Relaxed surfaces of Sc6Ir2O (P21/c)

Miller indices refer to the conventional cell with roughly a = 6.1 Å, b = 6.5 Å, c = 10.4 Å, beta = 125.3°. A slab's termination, or an adsorbate's site, needn't be the most stable one. Unless it was free, the lattice is the bulk crystal's, which may come from another functional.

A (001) slab (16 Ir, 8 O and 48 Sc atoms), relaxed in r2SCAN:
72
Lattice="6.4962 0 0 0 12.211 0 0 0 31.7659" pbc="T T F"
O 3.519 2.808 7.606
Sc 1.978 7.292 7.949
Sc 5.342 8.18 7.943
Sc 2.207 1.355 8.028
Sc 5.27 2.002 8.059
Sc 3.007 4.068 9.117
Ir 3.886 6.629 9.433
Sc 3.032 9.834 9.448
Sc 6.252 5.454 9.476
Sc 6.303 11.486 9.495
Ir 0.661 2.894 9.646
Ir 0.657 8.915 9.601
Ir 3.877 0.137 9.66
Sc 2.023 1.113 11.176
Sc 5.353 1.831 11.212
Sc 2.024 7.171 11.23
Sc 5.356 7.971 11.26
O 6.456 6.022 11.604
O 0.047 12.131 11.628
Sc 1.186 4.176 12.028
Sc 4.517 4.892 12.044
Sc 1.216 10.3 12.078
Sc 4.513 11.049 12.101
Sc 0.242 0.502 13.744
Ir 5.946 3.097 13.715
Ir 2.736 5.907 13.726
Sc 3.454 2.377 13.778
Sc 0.214 6.559 13.751
Sc 3.492 8.506 13.79
Ir 6.003 9.186 13.764
Ir 2.717 11.979 13.831
Sc 1.229 4.072 15.436
Sc 4.412 4.819 15.438
Sc 1.274 10.18 15.457
Sc 4.453 10.92 15.455
O 3.223 2.955 15.867
O 3.273 9.034 15.899
Sc 2.043 1.07 16.311
Sc 5.222 1.809 16.309
Sc 2.084 7.171 16.328
Sc 5.267 7.918 16.33
Ir 3.779 0.01 17.934
Ir 0.493 2.803 18.002
Sc 3.004 3.484 17.976
Sc 6.282 5.43 18.014
Ir 3.76 6.083 18.04
Sc 3.042 9.612 17.987
Sc 6.254 11.488 18.022
Ir 0.55 8.893 18.051
Sc 1.983 0.941 19.665
Sc 5.28 1.689 19.688
Sc 1.979 7.098 19.722
Sc 5.31 7.813 19.737
O 6.449 12.069 20.138
O 0.04 5.967 20.162
Sc 1.141 4.018 20.506
Sc 4.472 4.818 20.536
Sc 1.143 10.158 20.554
Sc 4.473 10.876 20.59
Ir 5.835 9.095 22.119
Ir 2.62 11.852 22.106
Ir 5.839 3.074 22.165
Sc 0.193 0.503 22.271
Sc 3.464 2.155 22.318
Ir 2.61 5.361 22.333
Sc 0.244 6.536 22.29
Sc 3.489 7.921 22.648
Sc 1.226 9.987 23.707
Sc 4.289 10.634 23.738
Sc 1.155 3.81 23.823
Sc 4.518 4.698 23.816
O 2.977 9.181 24.16

A (111) slab (16 Ir, 8 O and 48 Sc atoms), relaxed in r2SCAN:
72
Lattice="8.915 0 0 -0.6029 12.2201 0 0 0 26.83" pbc="T T F"
Sc -0.213 5.005 7.565
Sc -0.004 11.35 7.691
Sc 4.714 0.117 7.839
Sc 4.344 6.3 7.889
Sc 6.5 8.633 8.164
Ir 1.911 5.693 8.732
O 4.858 2.029 8.793
Sc 2.579 3.115 8.823
O 4.503 8.324 8.823
Ir 6.67 5.874 8.883
Ir 6.609 11.346 8.896
Sc 7.032 1.732 9.032
Sc 2.351 8.473 9.133
Ir 2.168 11.257 9.289
Sc 4.595 10.22 10.02
Sc 5.281 3.95 10.112
Sc -0.26 6.809 10.143
Sc 1.016 0.722 10.266
Sc 8.333 9.998 10.448
Sc 4.324 1.062 10.649
Sc 0.022 3.731 10.631
Sc 5.191 7.235 10.678
Sc 2.473 5.478 11.196
Ir 2.365 2.633 11.544
Ir 6.746 2.548 11.703
Ir 2.769 8.216 11.845
Sc 6.576 12.165 11.832
O 0.273 5.457 11.915
Sc 2.106 10.753 11.941
O -0.137 11.569 11.921
Ir 7.115 8.281 12.194
Sc 6.994 5.334 12.523
Sc 0.506 7.319 13.032
Sc 4.314 3.508 13.148
Sc 5.091 9.627 13.172
Sc 1.071 0.954 13.279
Sc 4.063 6.728 13.551
Sc 0.82 4.174 13.682
Sc 8.355 10.275 13.658
Sc 4.628 0.363 13.798
Sc 7.055 2.348 14.307
Ir 6.332 11.621 14.636
O 4.861 2.225 14.915
O 4.668 8.334 14.909
Sc 2.425 9.149 14.889
Sc 6.87 7.737 14.998
Ir 1.762 11.686 14.985
Ir 7.303 5.134 15.127
Ir 2.769 5.049 15.286
Sc 2.661 2.204 15.634
Sc 8.858 0.447 16.152
Sc 5.112 3.951 16.199
Sc 0.811 6.62 16.181
Sc 5.113 9.904 16.382
Sc 4.118 6.96 16.564
Sc 5.394 0.873 16.687
Sc -0.147 3.732 16.718
Sc -0.064 9.682 16.81
Ir 2.363 8.645 17.541
Sc 2.181 11.429 17.697
Sc 7.017 5.95 17.798
Ir 7.379 1.808 17.947
Ir 6.837 8.556 17.934
Sc 2.555 4.567 18.007
O 0.276 5.653 18.037
O 0.028 11.578 18.007
Ir 3.223 1.989 18.098
Sc 6.946 11.269 18.666
Sc 0.79 1.382 18.941
Sc 0.421 7.565 18.991
Sc 4.535 8.552 19.139
Sc 5.347 2.677 19.265

A (11-3) slab (16 Ir, 8 O and 48 Sc atoms), relaxed in r2SCAN:
72
Lattice="8.915 0 0 0.5017 12.2983 0 0 0 26.747" pbc="T T F"
Sc 4.415 2.765 7.645
Sc 8.754 4.036 7.731
Sc 4.947 9.158 7.694
Sc 0.761 10.279 7.791
Sc 6.884 0.102 8.218
O 9.101 5.93 8.712
Ir 6.671 2.788 8.781
Ir 2.021 2.99 8.768
Sc 2.381 5.526 8.845
O 0.535 12.239 8.793
Sc 7.219 6.942 8.934
Ir 7.33 9.581 8.96
Sc 2.23 0.223 9.106
Ir 2.873 9.761 9.262
Sc 8.682 1.842 10.001
Sc 1.032 8.061 10.103
Sc 5.302 4.628 10.153
Sc 5.293 10.763 10.155
Sc 4.379 7.708 10.54
Sc 9.008 11.027 10.517
Sc 5.185 1.523 10.617
Sc 8.938 5.06 10.72
Sc 2.553 3.216 11.223
Ir 2.37 6.113 11.504
Ir 6.674 6.212 11.601
Sc 7.145 8.761 11.746
Ir 2.753 0.428 11.76
O 4.744 3.315 11.885
O 5.018 9.496 11.91
Sc 2.876 10.141 11.96
Ir 7.118 0.44 12.078
Sc 6.958 3.315 12.551
Sc 0.518 1.375 13.004
Sc 4.326 5.149 13.028
Sc 5.722 11.251 13.136
Sc 1.16 7.791 13.266
Sc 4.125 1.924 13.481
Sc 8.981 10.763 13.611
Sc 0.96 4.565 13.719
Sc 4.768 8.34 13.743
Sc 7.243 6.4 14.196
Ir 7.083 9.275 14.669
O 0.268 0.219 14.837
Sc 2.912 11.872 14.787
O 0.542 6.4 14.862
Sc 7.056 0.954 15.001
Ir 2.533 9.287 14.987
Ir 7.526 3.503 15.146
Ir 2.916 3.602 15.243
Sc 2.733 6.499 15.524
Sc 5.263 4.655 16.027
Sc 9.016 8.192 16.13
Sc 0.907 2.007 16.207
Sc 5.695 10.986 16.23
Sc 4.254 1.654 16.644
Sc 8.899 5.087 16.594
Sc 0.494 11.25 16.592
Sc 5.518 7.873 16.746
Ir 2.915 12.252 17.485
Sc 3.056 9.491 17.641
Ir 6.87 0.134 17.787
Sc 6.982 2.773 17.813
Sc 2.905 4.189 17.902
O 5.1 3.785 18.035
Ir 3.265 6.725 17.979
Ir 7.53 6.927 17.966
O 5.252 9.775 17.954
Sc 7.317 9.613 18.529
Sc 5.447 5.679 19.016
Sc 5.027 11.734 18.956
Sc 0.339 0.557 19.053
Sc 0.871 6.95 19.102

A (21-2) slab (16 Ir, 8 O and 48 Sc atoms), relaxed in r2SCAN with the first 31 atoms held:
72
Lattice="8.4333 0 0 0.0535 14.3554 0 0 0 26.1953" pbc="T T F"
Sc 0.492 8.204 11.147
Sc 3.859 8.161 11.233
Sc 2.159 2.166 11.306
Ir 2.171 10.194 11.401
Sc 4.682 0.221 11.526
Sc 8.049 0.315 11.547
O 0.053 2.597 11.716
Sc 0.492 4.879 11.886
Sc 3.859 4.972 11.907
Ir 6.422 9.354 12.031
Sc 6.381 3.028 12.127
Sc 4.735 11.388 12.2
Sc 8.102 11.344 12.285
Sc 6.403 6.794 12.504
Ir 2.179 0.167 12.976
O 4.297 6.835 13.098
Ir 6.415 13.502 13.22
Sc 2.191 6.875 13.691
Sc 0.492 2.325 13.91
Sc 3.859 2.281 13.996
Sc 2.213 10.641 14.069
Ir 2.171 4.315 14.164
Sc 4.735 8.697 14.289
Sc 8.102 8.79 14.31
O 0.107 11.072 14.479
Sc 0.545 13.354 14.648
Sc 3.912 13.448 14.67
Ir 6.422 3.475 14.794
Sc 6.434 11.503 14.889
Sc 4.735 5.508 14.962
Sc 8.102 5.465 15.048
Ir 2.157 12.187 7.867
Sc 2.129 3.977 8.104
Sc 4.044 13.998 8.35
Sc 0.429 14.149 8.286
Sc 2.108 8.133 8.581
Ir 2.252 1.528 8.896
Sc 4.576 6.012 8.863
Sc 8.169 6.145 8.935
O 8.447 8.461 8.977
Sc 0.583 10.744 9.241
Sc 3.78 10.837 9.234
Ir 6.428 0.76 9.445
Sc 4.731 2.765 9.412
Sc 6.419 8.918 9.418
Sc 8.04 2.787 9.511
Sc 6.439 12.581 9.838
Ir 2.169 5.941 9.996
O 4.353 12.704 10.323
Ir 6.35 5.059 10.433
Sc 2.188 12.891 10.748
Sc 6.418 0.732 15.505
Ir 2.178 8.588 15.728
O 4.241 0.972 15.866
Ir 6.457 7.682 16.158
Sc 2.165 1.104 16.346
Sc 0.548 10.922 16.659
Sc 2.184 4.769 16.783
Ir 2.17 12.935 16.78
Sc 8.022 2.933 16.948
Sc 3.839 10.899 16.924
Sc 4.819 2.831 16.952
O 0.147 5.201 17.219
Sc 0.414 7.49 17.241
Ir 6.465 12.268 17.227
Sc 3.988 7.79 17.403
Sc 6.468 5.525 17.611
Sc 4.612 14.01 17.844
Sc 8.304 13.916 17.975
Sc 6.365 9.733 18.112
Ir 6.448 1.501 18.318
O 4.452 9.503 18.303

A (10-4) slab (20 Ir, 10 O and 60 Sc atoms), relaxed in r2SCAN:
90
Lattice="6.4962 0 0 0 20.2317 0 0 0 26.4113" pbc="T T F"
Sc 3.491 4.493 7.606
Sc 6.253 14.608 7.606
Ir 5.852 3.529 7.67
Ir 3.893 13.644 7.67
Sc 4.416 8.268 7.852
Sc 5.328 18.384 7.852
Sc 1.41 8.857 8.03
Sc 1.838 18.973 8.03
O 0.116 0.005 8.104
O 3.132 10.121 8.104
Sc 4.64 1.243 8.203
Sc 5.104 11.359 8.203
Sc 0.226 5.853 8.466
Sc 3.023 15.969 8.466
Sc 1.152 1.908 8.602
Sc 2.096 12.024 8.602
Ir 2.696 6.626 8.925
Ir 0.552 16.742 8.925
Ir 5.989 9.209 9.713
Ir 3.756 19.325 9.713
Sc 5.299 3.706 10.212
Sc 4.445 13.822 10.212
Sc 3.444 9.749 10.313
Sc 6.301 19.865 10.313
Sc 2.023 4.368 10.575
O 6.457 5.595 10.617
Sc 1.225 14.484 10.575
O 3.287 15.711 10.617
Sc 4.529 6.784 10.77
Sc 5.215 16.9 10.77
Sc 3.057 1.321 11.031
Sc 1.134 7.47 11.031
Sc 0.191 11.437 11.031
Sc 2.115 17.586 11.031
Ir 0.535 2.013 11.285
Ir 2.713 12.128 11.285
Ir 3.745 4.553 12.593
Ir 5.999 14.668 12.593
Sc 6.264 5.153 12.788
Sc 3.48 15.268 12.788
Sc 5.273 9.251 12.895
Sc 4.472 19.367 12.895
O 3.248 0.984 13.206
Sc 1.972 9.879 13.155
O 0 11.1 13.206
Sc 1.276 19.995 13.155
Sc 5.22 2.205 13.256
Sc 4.524 12.32 13.256
Sc 2.025 2.833 13.517
Sc 1.224 12.949 13.517
Sc 3.016 6.931 13.624
Sc 0.232 17.047 13.624
Ir 0.497 7.531 13.819
Ir 2.751 17.647 13.819
Ir 3.783 10.071 15.127
Ir 5.961 20.187 15.127
Sc 3.439 0.647 15.38
Sc 4.382 4.613 15.38
Sc 6.306 10.763 15.38
Sc 5.363 14.729 15.38
Sc 1.281 5.3 15.641
Sc 1.967 15.416 15.641
O 3.209 6.488 15.794
Sc 5.271 7.716 15.836
O 0.039 16.604 15.794
Sc 4.473 17.832 15.836
Sc 0.196 2.335 16.099
Sc 3.053 12.451 16.099
Sc 2.051 8.377 16.199
Sc 1.197 18.493 16.199
Ir 2.741 2.874 16.698
Ir 0.508 12.99 16.698
Ir 5.944 5.458 17.487
Ir 3.801 15.573 17.487
Sc 5.344 0.059 17.809
Sc 4.4 10.175 17.809
Sc 3.474 6.23 17.945
Sc 6.271 16.346 17.945
Sc 1.856 0.725 18.208
Sc 1.392 10.84 18.208
O 6.38 1.962 18.307
O 3.364 12.078 18.307
Sc 4.658 3.226 18.381
Sc 5.086 13.342 18.381
Sc 1.168 3.815 18.559
Sc 2.08 13.931 18.559
Ir 2.603 8.555 18.741
Ir 0.645 18.671 18.741
Sc 0.243 7.591 18.806
Sc 3.005 17.707 18.806

A (110) slab (24 Ir, 12 O and 72 Sc atoms), relaxed in r2SCAN:
108
Lattice="10.368 0 0 3.2642 16.3538 0 0 0 26.7358" pbc="T T F"
Sc 4.957 1.818 7.639
O 3.371 16.035 7.593
Sc 11.872 10.108 7.686
Sc 6.591 5.854 7.918
Sc 3.403 14.082 7.927
Sc 1.873 0.334 8.21
Sc 8.561 8.917 8.32
Ir 5.001 4.16 8.775
Sc 6.567 13.092 8.827
Sc 2.28 3.508 8.859
Ir 11.985 12.449 8.853
Sc 9.408 11.761 8.979
Sc 9.852 5.022 9.12
Ir 3.156 8.709 9.131
Ir 6.63 0.588 9.184
Sc 9.438 0.297 9.252
Sc 4.093 11.046 9.336
Sc 7.514 2.906 9.373
O 1.511 5.532 9.459
O 8.493 13.671 9.491
Sc 3.525 6.163 9.751
Ir 8.138 6.867 9.834
Sc 5.892 8.342 9.774
Sc 10.466 14.447 9.827
Ir 6.904 10.768 9.855
Sc 11.213 7.644 9.967
Sc 7.645 15.733 10.031
Ir 10.325 2.659 10.074
Ir 5.038 14.848 10.107
Sc 4.766 2.544 10.72
Sc 11.707 10.741 10.773
Sc 6.391 5.258 11.124
Sc 2.969 13.456 11.121
Sc 1.888 1.255 11.222
Sc 8.715 9.587 11.315
O 6.799 3.024 11.491
O 3.352 11.189 11.491
Sc 1.272 4.691 11.597
Sc 8.101 12.917 11.571
Sc 7.145 0.722 11.752
Sc 3.539 8.849 11.753
Sc 5.403 11.401 12.146
Sc 8.819 3.316 12.211
Sc 9.133 6.617 12.474
Ir 11.828 7.378 12.524
Ir 8.36 15.597 12.556
Sc 5.648 14.77 12.655
Ir 3.298 3.407 12.788
Ir 10.056 11.597 12.764
Sc 13.239 16.136 12.829
Sc 6.388 7.94 12.947
Sc 3.911 5.88 13.164
Sc 10.853 14.044 13.177
O 1.632 0.435 13.368
O 8.448 8.612 13.368
Sc 6.043 3.181 13.559
Sc 2.617 11.345 13.572
Sc 10.508 9.285 13.789
Sc 3.657 1.089 13.907
Ir 3.23 13.818 13.948
Ir 6.84 5.628 13.971
Sc 0.88 2.454 14.081
Ir 8.536 1.628 14.18
Ir 5.068 9.847 14.212
Sc 7.764 10.607 14.262
Sc 8.077 13.909 14.525
Sc 11.493 5.824 14.59
Sc 6.487 0.149 14.983
Sc 2.989 8.375 14.982
Sc 5.256 12.534 15.139
Sc 8.796 4.308 15.164
O 3.176 6.036 15.245
O 10.097 14.201 15.245
Sc 8.182 7.638 15.421
Sc 4.64 15.969 15.514
Sc 3.559 3.769 15.614
Sc 10.506 11.966 15.612
Sc 5.189 6.484 15.963
Sc 12.131 14.681 16.016
Ir 1.491 2.377 16.629
Sc 9.251 1.492 16.705
Ir 6.571 14.566 16.662
Sc 5.683 9.581 16.769
Sc 6.43 2.778 16.908
Ir 9.992 6.457 16.881
Ir 8.759 10.358 16.901
Sc 11.004 8.882 16.962
Sc 3.003 11.062 16.984
O 8.403 3.554 17.245
O 5.017 11.692 17.276
Sc 2.435 6.179 17.4
Sc 9.382 14.319 17.362
Sc 4.194 0.574 17.484
Ir 7.002 0.283 17.552
Ir 3.373 8.516 17.605
Sc 7.045 12.202 17.616
Sc 7.488 5.464 17.757
Sc 10.329 4.132 17.909
Ir 4.912 4.776 17.883
Sc 4.248 13.717 17.877
Ir 11.895 13.064 17.961
Sc 8.335 8.307 18.416
Sc 1.391 0.537 18.525
Sc 3.126 3.143 18.808
Sc 10.305 11.371 18.818
Sc 5.025 7.116 19.05
O 3.157 1.19 19.143
Sc 11.939 15.406 19.097

A (11-1) slab (24 Ir, 12 O and 72 Sc atoms), relaxed in r2SCAN with the first 42 atoms held:
108
Lattice="8.915 0 0 -0.1012 16.8662 0 0 0 28.2555" pbc="T T F"
Sc 3.67 2.053 11.902
Sc 1.738 4.585 11.899
Sc 1.622 7.951 11.908
Sc 3.619 10.486 11.902
Sc 1.687 13.018 11.899
Sc 1.571 16.385 11.908
Sc 7.788 6.267 12.197
Sc 7.737 14.7 12.197
O 3.88 4.16 12.454
O 8.312 8.376 12.454
O 3.829 12.593 12.454
O 8.262 16.809 12.454
Sc 8.887 2.052 12.711
Sc 8.837 10.485 12.711
Sc 6.138 0.368 13
Sc 6.022 3.734 13.009
Sc 4.09 6.267 13.006
Sc 6.087 8.801 13
Sc 5.972 12.167 13.009
Sc 4.04 14.7 13.006
Ir 1.802 6.273 14.249
Ir 1.751 14.706 14.249
Ir 6.406 6.239 14.404
Ir 6.355 14.672 14.404
Sc 3.2 3.717 14.638
Sc 8.736 7.941 14.624
Sc 3.149 12.151 14.638
Sc 8.686 16.374 14.624
Sc 3.205 0.351 14.733
Sc 8.742 4.574 14.719
Sc 3.154 8.784 14.733
Sc 8.691 13.007 14.719
Ir 5.535 2.052 14.953
Ir 5.485 10.485 14.953
Ir 1.224 2.018 15.108
Ir 1.174 10.451 15.108
Sc 5.919 4.557 16.348
Sc 5.868 12.99 16.348
Sc 7.851 2.024 16.351
Sc 5.803 7.923 16.357
Sc 7.8 10.457 16.351
Sc 5.753 16.356 16.357
Sc 6.501 4.629 7.768
Sc 3.799 6.334 7.837
Sc 6.19 8.292 7.877
O 4.03 8.44 8.043
Sc 6.413 12.218 8.03
Sc 4.145 14.872 7.985
O 3.936 0.064 8.176
O 8.507 4.336 8.187
O 8.408 12.68 8.177
Sc 4.554 1.98 8.478
Sc 1.542 12.429 8.503
Sc 1.617 3.847 8.555
Sc 1.695 8.627 8.593
Sc 3.955 10.468 8.581
Sc 8.413 14.689 8.551
Sc 1.938 0.158 8.697
Sc 8.712 6.314 8.847
Ir 6.348 6.379 9.749
Ir 1.943 14.69 9.839
Ir 2.201 6.228 9.855
Ir 6.257 14.643 9.855
Sc 7.984 3.632 10.208
Sc 7.831 0.368 10.278
Sc 4.455 4.554 10.258
Sc 4.389 7.99 10.304
Sc 7.902 8.898 10.32
Ir 5.903 10.585 10.329
Sc 4.351 12.979 10.307
Sc 4.452 16.457 10.341
Ir 1.498 2.072 10.439
Ir 1.597 10.526 10.351
Sc 7.993 12.209 10.356
Ir 5.946 2.038 10.711
Sc 3.008 14.649 16.648
Sc 3.018 6.207 16.666
O 3.555 8.339 16.886
O 7.99 12.581 16.909
O 3.486 16.768 16.891
O 8.05 4.111 16.974
Sc 4.098 2.032 17.121
Sc 4.058 10.469 17.133
Sc 1.385 0.313 17.409
Sc 1.35 8.734 17.427
Sc 8.371 6.208 17.45
Sc 1.22 12.057 17.49
Sc 8.316 14.663 17.483
Sc 1.27 3.633 17.586
Ir 5.968 6.338 18.498
Ir 5.959 14.821 18.546
Ir 1.735 6.013 18.81
Ir 1.764 14.398 18.87
Sc 3.967 7.944 19.034
Sc 4.092 4.674 19.107
Ir 0.255 10.265 19.134
Sc 3.884 16.365 19.052
Sc 7.027 0.466 19.166
Sc 7.365 3.747 19.214
Sc 7.356 12.142 19.189
Sc 4.186 13.088 19.174
Sc 7.115 8.711 19.336
Ir 0.366 1.614 19.365
Ir 5.045 2.224 19.432
Ir 5.028 10.52 19.446
Sc 2.54 10.731 20.24
Sc 2.601 2.215 20.349
Sc 0.669 16.013 20.353

A (21-1) slab (16 Ir, 8 O and 48 Sc atoms), relaxed in r2SCAN with the first 32 atoms held:
72
Lattice="10.6452 0 0 -2.6743 11.9392 0 0 0 24.9297" pbc="T T F"
Sc 4.475 0.535 10.726
Ir 4.022 4.595 10.678
Sc 3.634 7.44 11.037
Ir 2.058 9.865 11.095
Sc 9.124 1.392 11.152
Sc 9.151 4.629 11.18
O 0.042 3.094 11.447
O -1.295 9.064 11.447
Sc 7.551 10.305 11.354
Sc 0.505 7.822 11.54
Sc 1.579 1.559 11.715
Sc 1.606 4.796 11.742
Ir 5.998 8.262 11.8
Sc 4.421 10.687 11.858
Ir 6.708 1.593 12.216
Sc 6.255 5.653 12.169
Sc -0.228 10.593 12.713
Sc 4.32 3.112 12.813
Ir 0.058 0.172 13.31
Sc 8.481 8.051 13.357
Sc -0.33 3.018 13.669
Ir 8.739 5.442 13.726
Sc 5.186 0.206 13.811
Sc 2.485 8.909 13.784
Sc 3.586 5.882 13.986
O 5.386 4.641 14.079
O 4.049 10.611 14.079
Sc 7.186 3.4 14.172
Sc 5.586 9.076 14.347
Sc 8.287 0.373 14.374
Ir 2.034 3.84 14.431
Sc 0.457 6.264 14.489
Sc -0.565 7.927 7.506
Sc 1.185 11.84 7.739
Sc 8.611 4.863 8.134
Ir 7.96 9.185 8.304
Sc 7.595 11.855 8.269
Sc 2.439 9.071 8.646
Sc 6.989 0.282 8.82
O 5.167 1.313 8.772
Ir 8.672 2.326 8.768
Sc 3.581 2.741 8.827
Sc 2.411 5.839 8.752
O 3.916 7.519 8.817
Sc 5.522 6.052 9.099
Ir 1.91 0.787 9.248
Sc 0.38 3.09 9.205
Sc 5.555 9.162 9.214
Ir -0.07 6.18 9.426
Sc -0.476 10.094 9.631
Sc 6.453 3.093 10.047
Sc 8.26 7.52 10.163
Sc 2.343 1.275 14.859
Ir 0.145 9.213 15.074
Sc 6.485 6.171 15.363
Sc -2.316 10.623 15.501
Ir 4.107 7.636 15.915
Sc 4.603 3.684 15.97
Ir 4.88 1.048 16.129
Sc 9.117 4.486 16.307
Sc 3.643 10.641 16.258
Sc -1.425 7.642 16.441
O 1.404 0.243 16.537
Sc -0.256 1.428 16.672
O 0.199 6.156 16.715
Ir 6.024 11.309 16.745
Sc 1.493 4.552 16.844
Sc 1.684 7.903 16.767
Sc 0.436 11.201 16.973
Sc 7.157 1.83 17.162
Ir 6.788 4.432 17.184
Sc 5.968 8.751 17.405

A (21-3) slab (16 Ir, 8 O and 48 Sc atoms), relaxed in r2SCAN with the first 30 atoms held:
72
Lattice="10.6452 0 0 2.759 11.9953 0 0 0 25.4324" pbc="T T F"
Sc 5.657 7.187 10.767
Ir 5.359 4.603 11.045
Sc 3.78 2.125 11.081
Sc 11.652 7.984 11.095
Sc 11.604 11.318 11.142
Sc 10.488 5.027 11.315
Sc 6.881 2.539 11.498
Sc 2.943 5.441 11.732
Sc 8.523 8.242 11.671
Sc 8.475 11.577 11.718
Ir 1.364 2.962 11.768
Sc 1.067 0.378 12.046
Ir 3.371 8.259 12.182
O 5.344 1.568 12.716
Sc 7.593 5.404 12.689
O 6.723 7.565 12.716
Sc 5.854 9.727 12.744
Ir 10.076 6.872 13.25
Sc 9.621 2.758 13.387
Ir 9.324 0.173 13.665
Sc 4.972 3.554 13.714
Sc 10.504 9.69 13.701
Sc 4.923 6.889 13.761
Sc 3.807 0.597 13.935
Sc 2.959 10.104 14.117
Sc 1.842 3.812 14.291
Sc 1.794 7.147 14.338
Sc 6.907 1.011 14.351
Ir 8.087 10.528 14.387
Sc 7.79 7.943 14.665
Sc 7.875 2.419 7.638
O 7.997 10.479 7.79
Sc 12.26 11.552 8.242
Ir 9.96 3.824 8.336
Sc 10.515 6.559 8.382
Sc 5.006 0.287 8.546
Sc 6.577 9.344 8.514
Sc 4.877 3.877 8.62
Ir 12.082 9.03 8.729
Sc 2.971 6.978 8.845
Sc 9.592 9.777 8.935
Sc 1.796 0.747 9.098
Sc 1.727 3.978 9.221
Ir 8.226 7.42 9.369
Ir 7.373 0.751 9.52
Sc 7.797 4.895 9.494
O 0.02 0.011 10.067
O 1.39 6.014 10.064
Sc 3.674 9.854 10.094
Sc 9.79 2.152 10.196
Ir 6.085 11.248 10.537
Ir 7.312 3.915 14.987
Sc 0.917 0.973 15.234
Sc 9.798 5.29 15.339
O 12.03 9.102 15.349
O 10.691 3.119 15.372
Ir 3.369 2.447 15.955
Sc 5.698 10.111 16.143
Ir 5.238 7.554 16.153
Sc 11.712 11.144 16.202
Sc 3.79 5.316 16.318
Sc 8.922 2.392 16.357
Sc 10.452 8.145 16.56
Ir 12.018 6.102 16.696
Sc 5.762 2.763 16.78
Sc 8.505 11.289 16.816
Sc 7.07 5.864 16.86
Sc 2.92 8.536 17.063
Ir 3.427 11.253 17.053
Sc 1.207 3.593 17.208
O 6.736 11.097 17.65
Sc 2.78 0.637 17.832

A (111) slab (16 Ir, 8 O and 48 Sc atoms), relaxed in r2SCAN:
72
Lattice="8.915 0 0 -0.6029 12.2201 0 0 0 27.5312" pbc="T T F"
Sc 0.22 1.555 7.569
Sc 0.22 5.004 8.036
Sc 4.234 0.761 8.133
Sc 7.998 10.85 8.158
Sc 6.533 2.986 8.56
Ir 6.752 0.342 8.77
Ir 1.191 12.217 8.929
O 4.463 2.663 9.181
Sc 6.128 8.062 9.223
Sc 2.14 9.622 9.155
O 4.143 8.946 9.265
Ir 6.955 5.585 9.414
Sc 2.306 2.704 9.713
Ir 2.142 5.457 9.716
Sc 4.598 4.622 10.215
Sc 4.869 10.627 10.325
Sc 8.521 0.941 10.517
Sc 0.318 7.046 10.451
Sc 8.428 4.089 10.908
Sc 3.689 7.654 10.899
Sc 5.151 1.537 11.024
Sc 8.337 9.994 11.158
Sc 1.818 11.966 11.493
Ir 1.712 9.046 11.83
Ir 5.999 8.968 11.987
Sc 6.624 6.381 12.119
Ir 2.782 2.459 12.325
Sc 2.171 5.047 12.309
O -0.068 5.741 12.295
O -0.319 11.841 12.298
Ir 7.125 2.411 12.586
Sc 6.436 11.773 13.002
Sc 0.501 1.49 13.435
Sc 3.698 9.945 13.377
Sc 5.116 3.836 13.468
Sc 0.5 7.393 13.586
Sc 4.132 0.948 13.945
Sc 8.431 4.505 14.064
Sc 4.132 6.851 14.096
Sc 0.332 10.616 14.154
Sc 6.509 8.788 14.529
Ir 6.423 5.93 14.945
O 4.7 2.6 15.236
Sc 2.462 3.294 15.223
Ir 1.851 5.882 15.207
O 4.348 8.721 15.233
Sc 6.924 1.96 15.413
Ir 6.945 11.593 15.544
Ir 2.318 11.515 15.702
Sc 2.212 8.595 16.038
Sc 4.607 10.567 16.373
Sc 8.396 6.804 16.507
Sc 0.944 0.687 16.632
Sc 5.12 4.252 16.623
Sc 5.027 7.4 17.015
Sc 4.314 1.295 17.08
Sc 8.075 9.934 17.207
Sc 0.035 3.719 17.316
Ir 2.491 2.884 17.815
Sc 2.327 5.637 17.818
Ir 6.592 2.756 18.117
Sc 7.42 0.279 18.309
O 0.169 5.678 18.35
O -0.113 11.615 18.266
Sc 1.889 10.939 18.376
Ir 2.839 8.344 18.602
Ir 6.796 7.999 18.761
Sc 7.015 5.355 18.972
Sc 0.399 7.58 19.398
Sc 4.947 9.711 19.373
Sc 4.412 3.337 19.496
Sc 4.413 6.787 19.962

A (10-1) slab (8 Ir, 4 O and 24 Sc atoms), relaxed in r2SCAN with the first 14 atoms held:
36
Lattice="6.4962 0 0 0 8.4333 0 0 0 26.4234" pbc="T T F"
Sc 0.216 2.159 11.131
Ir 3.762 6.361 11.579
O 0 0.053 11.685
Ir 2.734 2.179 11.792
Sc 6.281 6.381 12.24
Sc 4.503 0.492 12.809
Sc 4.427 3.859 12.868
Sc 1.179 0.492 13.555
Sc 1.255 3.859 13.614
Sc 3.033 6.403 14.183
Ir 5.982 2.171 14.631
O 3.248 4.297 14.738
Ir 0.514 6.422 14.845
Sc 3.464 2.191 15.293
Sc 0.764 0.19 7.499
Sc 1.014 4.121 7.62
Sc 3.13 6.342 8.223
O 3.024 4.254 8.635
Ir 6.192 2.179 8.715
Ir 0.438 6.384 8.758
Sc 3.383 2.179 8.982
Sc 5.177 4.61 9.74
Sc 5.246 8.099 9.85
Sc 2.015 4.659 10.54
Sc 1.962 8.073 10.534
Sc 5.21 4.711 15.89
Sc 5.263 8.124 15.884
Sc 1.998 4.684 16.573
Sc 1.929 8.173 16.684
Sc 0.135 2.172 17.441
Ir 2.944 2.172 17.709
Ir 3.686 6.4 17.666
O 6.272 0.097 17.788
Sc 6.378 6.441 18.201
Sc 4.262 0.23 18.804
Sc 4.012 4.16 18.925
